Relaxed surfaces of SnO2 (P-3m1)

Miller indices refer to the conventional cell with roughly a = 3.2 Å, c = 4.5 Å. A slab's termination, or an adsorbate's site, needn't be the most stable one. Unless it was free, the lattice is the bulk crystal's, which may come from another functional.

A (0001) slab (6 O and 3 Sn atoms), relaxed in r2SCAN+rVV10:
9
Lattice="3.1875 0 0 -1.5938 2.7605 0 0 0 25.2352" pbc="T T F"
O 1.594 0.92 7.135
Sn 0 0 8.125
O 0 1.84 9.115
O 1.594 0.92 11.628
Sn 0 0 12.618
O 0 1.84 13.607
O 1.594 0.92 16.12
Sn 0 0 17.111
O 0 1.84 18.1
